Relaxed structures from a DFT study of the etch step *PtF4 + *F → PtF5(g) (the Pt is an adatom, and takes F from the terrace) on Pt(111) with 3.7 F per nm² on its terrace

They can include metastable forms and reference structures, such as a clean host or a free molecule. Learned potentials proposed many of the starting structures, and made any amorphous part.

A slab (8 F and 65 Pt atoms), relaxed in r2SCAN+rVV10 with the first 32 atoms held:
73
Lattice="11.1024 0 0 -5.5512 9.615 0 0 0 22.5" pbc="T T F"
Pt 0 1.603 6
Pt 2.776 1.603 6
Pt 5.551 1.603 6
Pt 8.327 1.603 6
Pt -1.388 4.006 6
Pt 1.388 4.006 6
Pt 4.163 4.006 6
Pt 6.939 4.006 6
Pt -2.776 6.41 6
Pt 0 6.41 6
Pt 2.776 6.41 6
Pt 5.551 6.41 6
Pt -4.163 8.814 6
Pt -1.388 8.814 6
Pt 1.388 8.814 6
Pt 4.163 8.814 6
Pt 1.388 0.801 8.266
Pt 4.163 0.801 8.266
Pt 6.939 0.801 8.266
Pt 9.715 0.801 8.266
Pt 0 3.205 8.266
Pt 2.776 3.205 8.266
Pt 5.551 3.205 8.266
Pt 8.327 3.205 8.266
Pt -1.388 5.609 8.266
Pt 1.388 5.609 8.266
Pt 4.163 5.609 8.266
Pt 6.939 5.609 8.266
Pt -2.776 8.012 8.266
Pt 0 8.012 8.266
Pt 2.776 8.012 8.266
Pt 5.551 8.012 8.266
Pt -0.011 0.271 10.513
Pt 5.534 0.29 10.521
Pt 1.371 2.697 10.495
Pt 4.152 2.679 10.492
Pt 6.943 2.677 10.505
Pt -2.724 5.093 10.537
Pt 2.76 5.101 10.515
Pt 5.555 5.08 10.485
Pt -4.149 7.474 10.499
Pt 1.381 7.523 10.519
Pt 2.731 0.277 10.571
Pt 8.381 0.294 10.574
Pt -1.349 2.705 10.569
Pt 0.008 5.121 10.603
Pt 4.155 7.474 10.629
Pt -1.385 7.516 10.68
Pt 2.799 2.418 12.721
Pt 1.388 0.017 12.812
Pt 6.904 0.061 12.825
Pt 6.932 4.742 12.778
Pt 1.365 4.807 12.832
Pt 4.196 4.786 12.8
Pt 5.548 7.15 12.82
Pt 9.63 0.049 12.888
Pt 4.191 0.076 12.904
Pt -0.076 2.432 12.858
Pt 5.554 2.424 12.857
Pt 8.269 2.417 12.857
Pt -1.422 4.849 12.911
Pt 2.802 7.234 12.867
Pt -2.755 7.259 12.895
Pt -0.017 7.299 12.917
F 6.968 7.078 14.482
F 1.4 7.245 14.516
F 5.42 9.446 14.465
F -1.457 4.787 14.846
F 2.01 4.533 14.924
F 0.506 2.329 14.958
Pt 2.458 2.611 15.189
F 2.859 0.733 15.356
F 4.348 2.968 15.35

A slab (8 F and 65 Pt atoms), relaxed in r2SCAN+rVV10 with the first 32 atoms held:
73
Lattice="11.1024 0 0 -5.5512 9.615 0 0 0 22.5" pbc="T T F"
Pt 0 1.603 6
Pt 2.776 1.603 6
Pt 5.551 1.603 6
Pt 8.327 1.603 6
Pt -1.388 4.006 6
Pt 1.388 4.006 6
Pt 4.163 4.006 6
Pt 6.939 4.006 6
Pt -2.776 6.41 6
Pt 0 6.41 6
Pt 2.776 6.41 6
Pt 5.551 6.41 6
Pt -4.163 8.814 6
Pt -1.388 8.814 6
Pt 1.388 8.814 6
Pt 4.163 8.814 6
Pt 1.388 0.801 8.266
Pt 4.163 0.801 8.266
Pt 6.939 0.801 8.266
Pt 9.715 0.801 8.266
Pt 0 3.205 8.266
Pt 2.776 3.205 8.266
Pt 5.551 3.205 8.266
Pt 8.327 3.205 8.266
Pt -1.388 5.609 8.266
Pt 1.388 5.609 8.266
Pt 4.163 5.609 8.266
Pt 6.939 5.609 8.266
Pt -2.776 8.012 8.266
Pt 0 8.012 8.266
Pt 2.776 8.012 8.266
Pt 5.551 8.012 8.266
Pt -0.039 0.246 10.526
Pt 2.795 0.254 10.507
Pt 1.382 2.637 10.504
Pt 6.937 2.657 10.506
Pt 0.005 5.049 10.507
Pt 2.759 5.042 10.536
Pt -2.763 5.065 10.502
Pt 5.55 5.066 10.499
Pt -4.151 7.471 10.493
Pt -1.352 7.468 10.516
Pt 1.42 7.469 10.506
Pt 4.141 7.463 10.527
Pt 5.538 0.258 10.582
Pt 8.31 0.266 10.611
Pt -1.393 2.652 10.662
Pt 4.165 2.66 10.658
Pt -0.026 7.105 12.736
Pt -1.403 4.774 12.841
Pt 1.44 4.773 12.831
Pt 6.962 4.759 12.808
Pt -2.775 7.122 12.826
Pt 2.935 7.131 12.827
Pt 5.632 7.104 12.823
Pt -4.163 9.481 12.755
Pt -0.012 2.374 12.874
Pt 2.795 2.38 12.873
Pt 5.547 2.372 12.883
Pt 8.348 2.384 12.896
Pt 4.231 4.761 12.856
Pt 1.397 9.457 12.869
Pt -1.422 9.568 12.857
Pt 4.203 9.569 12.892
F 1.389 2.229 14.484
F 6.95 2.296 14.516
F 3.795 0.021 14.766
F 4.286 9.519 14.826
F 2.721 6.988 14.941
F 0.943 8.979 15.014
F 0.762 5.046 15.069
Pt 0.748 7.008 15.16
F -1.15 6.942 15.442

A slab (8 F and 65 Pt atoms), relaxed in r2SCAN+rVV10 with the first 32 atoms held:
73
Lattice="11.1024 0 0 -5.5512 9.615 0 0 0 22.5" pbc="T T F"
Pt 0 1.603 6
Pt 2.776 1.603 6
Pt 5.551 1.603 6
Pt 8.327 1.603 6
Pt -1.388 4.006 6
Pt 1.388 4.006 6
Pt 4.163 4.006 6
Pt 6.939 4.006 6
Pt -2.776 6.41 6
Pt 0 6.41 6
Pt 2.776 6.41 6
Pt 5.551 6.41 6
Pt -4.163 8.814 6
Pt -1.388 8.814 6
Pt 1.388 8.814 6
Pt 4.163 8.814 6
Pt 1.388 0.801 8.266
Pt 4.163 0.801 8.266
Pt 6.939 0.801 8.266
Pt 9.715 0.801 8.266
Pt 0 3.205 8.266
Pt 2.776 3.205 8.266
Pt 5.551 3.205 8.266
Pt 8.327 3.205 8.266
Pt -1.388 5.609 8.266
Pt 1.388 5.609 8.266
Pt 4.163 5.609 8.266
Pt 6.939 5.609 8.266
Pt -2.776 8.012 8.266
Pt 0 8.012 8.266
Pt 2.776 8.012 8.266
Pt 5.551 8.012 8.266
Pt -0.037 0.34 10.541
Pt 2.784 0.356 10.501
Pt 5.569 0.359 10.525
Pt 1.387 2.745 10.518
Pt 6.937 2.752 10.516
Pt 2.755 5.137 10.536
Pt -2.772 5.159 10.513
Pt 4.132 7.543 10.545
Pt -4.159 7.579 10.508
Pt -1.356 7.573 10.51
Pt 1.416 7.551 10.498
Pt 8.328 0.358 10.605
Pt -0.05 5.143 10.587
Pt 5.594 5.167 10.568
Pt -1.38 2.741 10.656
Pt 4.167 2.762 10.668
Pt 0.004 7.367 12.741
Pt 1.418 0.119 12.8
Pt 4.142 0.145 12.837
Pt 6.907 5.007 12.845
Pt -2.767 7.404 12.821
Pt 6.955 0.091 12.852
Pt 9.766 0.151 12.906
Pt 8.335 2.547 12.864
Pt 0.001 2.578 12.888
Pt 2.802 2.562 12.903
Pt 5.525 2.554 12.898
Pt -1.376 5.004 12.869
Pt 1.449 4.995 12.861
Pt 4.187 4.963 12.878
Pt 2.908 7.343 12.86
Pt 5.609 7.368 12.859
F 1.383 2.495 14.529
F 6.923 2.507 14.501
F -2.765 4.996 14.495
F 9.816 0.117 14.844
F 2.579 7.231 14.977
F 0.809 9.361 15.007
F 0.57 5.444 15.167
Pt 0.613 7.396 15.19
F -1.292 7.583 15.404

A slab (3 F and 64 Pt atoms), relaxed in r2SCAN+rVV10 with the first 32 atoms held:
67
Lattice="11.1024 0 0 -5.5512 9.615 0 0 0 22.5" pbc="T T F"
Pt 0 1.603 6
Pt 2.776 1.603 6
Pt 5.551 1.603 6
Pt 8.327 1.603 6
Pt -1.388 4.006 6
Pt 1.388 4.006 6
Pt 4.163 4.006 6
Pt 6.939 4.006 6
Pt -2.776 6.41 6
Pt 0 6.41 6
Pt 2.776 6.41 6
Pt 5.551 6.41 6
Pt -4.163 8.814 6
Pt -1.388 8.814 6
Pt 1.388 8.814 6
Pt 4.163 8.814 6
Pt 1.388 0.801 8.266
Pt 4.163 0.801 8.266
Pt 6.939 0.801 8.266
Pt 9.715 0.801 8.266
Pt 0 3.205 8.266
Pt 2.776 3.205 8.266
Pt 5.551 3.205 8.266
Pt 8.327 3.205 8.266
Pt -1.388 5.609 8.266
Pt 1.388 5.609 8.266
Pt 4.163 5.609 8.266
Pt 6.939 5.609 8.266
Pt -2.776 8.012 8.266
Pt 0 8.012 8.266
Pt 2.776 8.012 8.266
Pt 5.551 8.012 8.266
Pt -0.012 0.06 10.531
Pt 2.773 0.063 10.495
Pt 5.554 0.063 10.495
Pt 8.339 0.06 10.532
Pt 1.389 2.462 10.492
Pt 6.938 2.463 10.493
Pt -2.768 4.86 10.499
Pt -0.007 4.86 10.498
Pt 2.784 4.856 10.493
Pt 5.542 4.856 10.494
Pt -4.162 7.258 10.484
Pt -1.388 7.268 10.499
Pt 1.386 7.258 10.484
Pt 4.163 7.273 10.517
Pt -1.387 2.445 10.632
Pt 4.164 2.435 10.635
Pt -4.14 8.908 12.721
Pt 1.364 8.909 12.722
Pt 2.803 1.834 12.823
Pt 5.523 1.833 12.824
Pt -0.021 1.861 12.817
Pt 8.348 1.861 12.817
Pt 1.386 4.238 12.768
Pt 6.941 4.237 12.767
Pt -1.388 4.269 12.839
Pt 4.163 4.256 12.833
Pt -2.768 6.583 12.802
Pt -0.008 6.584 12.803
Pt 2.765 6.568 12.784
Pt 5.56 6.567 12.783
Pt -1.388 8.972 12.767
Pt 4.163 8.984 12.822
F 1.384 1.585 14.432
F 6.942 1.586 14.432
F 4.168 8.947 14.765

A molecule (5 F and 1 Pt atoms, net moment 3 μB), relaxed in r2SCAN+rVV10:
6
pbc="F F F"
Pt -0.134 -0.047 0.211
F -1.656 0.747 -0.544
F 0.924 0.324 -1.453
F 0.261 1.532 1.067
F 1.355 -0.853 1.017
F -0.751 -1.703 -0.298

A slab (8 F and 65 Pt atoms), relaxed in r2SCAN+rVV10 with the first 32 atoms held:
73
Lattice="11.1024 0 0 -5.5512 9.615 0 0 0 22.5" pbc="T T F"
Pt 0 1.603 6
Pt 2.776 1.603 6
Pt 5.551 1.603 6
Pt 8.327 1.603 6
Pt -1.388 4.006 6
Pt 1.388 4.006 6
Pt 4.163 4.006 6
Pt 6.939 4.006 6
Pt -2.776 6.41 6
Pt 0 6.41 6
Pt 2.776 6.41 6
Pt 5.551 6.41 6
Pt -4.163 8.814 6
Pt -1.388 8.814 6
Pt 1.388 8.814 6
Pt 4.163 8.814 6
Pt 1.388 0.801 8.266
Pt 4.163 0.801 8.266
Pt 6.939 0.801 8.266
Pt 9.715 0.801 8.266
Pt 0 3.205 8.266
Pt 2.776 3.205 8.266
Pt 5.551 3.205 8.266
Pt 8.327 3.205 8.266
Pt -1.388 5.609 8.266
Pt 1.388 5.609 8.266
Pt 4.163 5.609 8.266
Pt 6.939 5.609 8.266
Pt -2.776 8.012 8.266
Pt 0 8.012 8.266
Pt 2.776 8.012 8.266
Pt 5.551 8.012 8.266
Pt -0.015 0.178 10.501
Pt 5.548 0.199 10.508
Pt -1.403 2.589 10.491
Pt 1.393 2.589 10.514
Pt 4.154 2.604 10.502
Pt 6.932 2.602 10.512
Pt -2.782 5.003 10.506
Pt 0.023 4.994 10.534
Pt 2.74 5.023 10.486
Pt 5.561 5.02 10.481
Pt -1.385 7.405 10.496
Pt 4.137 7.411 10.502
Pt 2.758 0.194 10.638
Pt -4.121 7.412 10.557
Pt 1.371 7.417 10.637
Pt 8.31 0.187 10.665
Pt 4.121 4.527 12.69
Pt 5.517 6.921 12.745
Pt -0.043 2.187 12.786
Pt 2.741 2.226 12.85
Pt 5.555 2.238 12.802
Pt -1.432 4.525 12.774
Pt 1.307 4.584 12.846
Pt 6.918 4.597 12.835
Pt -2.847 7.012 12.838
Pt -0.023 6.994 12.813
Pt -1.424 9.473 12.837
Pt 8.307 2.238 12.862
Pt 2.747 7.006 12.881
Pt 4.125 9.425 12.873
Pt -4.166 9.451 12.869
Pt 1.4 9.49 12.908
F -1.418 6.854 14.445
F 5.538 9.278 14.488
F 0.02 9.4 14.492
F 3.315 6.697 14.949
F 1.759 4.433 14.953
F 4.029 2.845 15.236
Pt 3.722 4.751 15.163
F 5.618 5.09 15.27
F 3.435 4.885 17.072

A slab (8 F and 65 Pt atoms), relaxed in r2SCAN+rVV10 with the first 32 atoms held:
73
Lattice="11.1024 0 0 -5.5512 9.615 0 0 0 22.5" pbc="T T F"
Pt 0 1.603 6
Pt 2.776 1.603 6
Pt 5.551 1.603 6
Pt 8.327 1.603 6
Pt -1.388 4.006 6
Pt 1.388 4.006 6
Pt 4.163 4.006 6
Pt 6.939 4.006 6
Pt -2.776 6.41 6
Pt 0 6.41 6
Pt 2.776 6.41 6
Pt 5.551 6.41 6
Pt -4.163 8.814 6
Pt -1.388 8.814 6
Pt 1.388 8.814 6
Pt 4.163 8.814 6
Pt 1.388 0.801 8.266
Pt 4.163 0.801 8.266
Pt 6.939 0.801 8.266
Pt 9.715 0.801 8.266
Pt 0 3.205 8.266
Pt 2.776 3.205 8.266
Pt 5.551 3.205 8.266
Pt 8.327 3.205 8.266
Pt -1.388 5.609 8.266
Pt 1.388 5.609 8.266
Pt 4.163 5.609 8.266
Pt 6.939 5.609 8.266
Pt -2.776 8.012 8.266
Pt 0 8.012 8.266
Pt 2.776 8.012 8.266
Pt 5.551 8.012 8.266
Pt -0.008 0.205 10.502
Pt 5.546 0.212 10.511
Pt -1.398 2.616 10.503
Pt 4.16 2.606 10.498
Pt -2.784 5.036 10.515
Pt 0.031 5.031 10.542
Pt 2.743 5.014 10.479
Pt 5.565 5.007 10.473
Pt -4.165 7.434 10.497
Pt -1.389 7.426 10.492
Pt 4.149 7.416 10.496
Pt 8.308 0.203 10.645
Pt 1.348 2.6 10.576
Pt 6.984 2.613 10.592
Pt 1.417 7.44 10.568
Pt 2.767 0.204 10.652
Pt 4.13 4.555 12.684
Pt 5.554 6.951 12.734
Pt 5.532 2.247 12.821
Pt 0.016 2.264 12.813
Pt -1.431 4.666 12.799
Pt -2.797 7.024 12.828
Pt -0.071 7.007 12.794
Pt 4.147 9.389 12.811
Pt 2.781 2.229 12.853
Pt 8.278 2.317 12.885
Pt 1.331 4.653 12.868
Pt 6.904 4.669 12.859
Pt 2.714 7.025 12.853
Pt -4.145 9.443 12.87
Pt -1.417 9.443 12.875
Pt 1.401 9.487 12.884
F 9.685 2.2 14.47
F 5.555 9.262 14.454
F 0.037 9.353 14.507
F 3.354 6.739 14.92
F 1.843 4.47 14.973
Pt 3.802 4.807 15.159
F 5.701 5.167 15.23
F 4.161 2.913 15.262
F 3.548 4.97 17.071

A slab (8 F and 65 Pt atoms), relaxed in r2SCAN+rVV10 with the first 32 atoms held:
73
Lattice="11.1024 0 0 -5.5512 9.615 0 0 0 22.5" pbc="T T F"
Pt 0 1.603 6
Pt 2.776 1.603 6
Pt 5.551 1.603 6
Pt 8.327 1.603 6
Pt -1.388 4.006 6
Pt 1.388 4.006 6
Pt 4.163 4.006 6
Pt 6.939 4.006 6
Pt -2.776 6.41 6
Pt 0 6.41 6
Pt 2.776 6.41 6
Pt 5.551 6.41 6
Pt -4.163 8.814 6
Pt -1.388 8.814 6
Pt 1.388 8.814 6
Pt 4.163 8.814 6
Pt 1.388 0.801 8.266
Pt 4.163 0.801 8.266
Pt 6.939 0.801 8.266
Pt 9.715 0.801 8.266
Pt 0 3.205 8.266
Pt 2.776 3.205 8.266
Pt 5.551 3.205 8.266
Pt 8.327 3.205 8.266
Pt -1.388 5.609 8.266
Pt 1.388 5.609 8.266
Pt 4.163 5.609 8.266
Pt 6.939 5.609 8.266
Pt -2.776 8.012 8.266
Pt 0 8.012 8.266
Pt 2.776 8.012 8.266
Pt 5.551 8.012 8.266
Pt 2.758 0.12 10.505
Pt 8.339 0.109 10.532
Pt -1.391 2.498 10.483
Pt 1.394 2.511 10.529
Pt 4.157 2.525 10.497
Pt 6.929 2.508 10.489
Pt -2.794 4.913 10.479
Pt 0.002 4.919 10.517
Pt 2.73 4.948 10.491
Pt 5.536 4.934 10.487
Pt -4.149 7.312 10.535
Pt -1.393 7.322 10.494
Pt 4.126 7.332 10.524
Pt 0.015 0.075 10.61
Pt 5.515 0.109 10.553
Pt 1.358 7.336 10.659
Pt -1.483 4.265 12.741
Pt 4.094 4.328 12.697
Pt 8.277 1.949 12.811
Pt -0.074 1.968 12.809
Pt 2.725 2.014 12.812
Pt 5.558 1.992 12.8
Pt 6.883 4.333 12.795
Pt 1.221 4.406 12.806
Pt -2.852 6.71 12.759
Pt 5.513 6.72 12.768
Pt -0.01 6.864 12.847
Pt -4.222 9.223 12.835
Pt 1.392 9.236 12.842
Pt -1.361 9.256 12.798
Pt 2.755 6.768 12.907
Pt 4.134 9.174 12.892
F -1.363 6.576 14.414
F -2.844 9.071 14.421
F 4.057 9.133 14.824
F 1.451 4.285 14.901
F 3.395 2.365 15.033
F 3.307 6.298 15.026
Pt 3.432 4.328 15.143
F 5.341 4.374 15.356
F 3.075 4.294 17.043
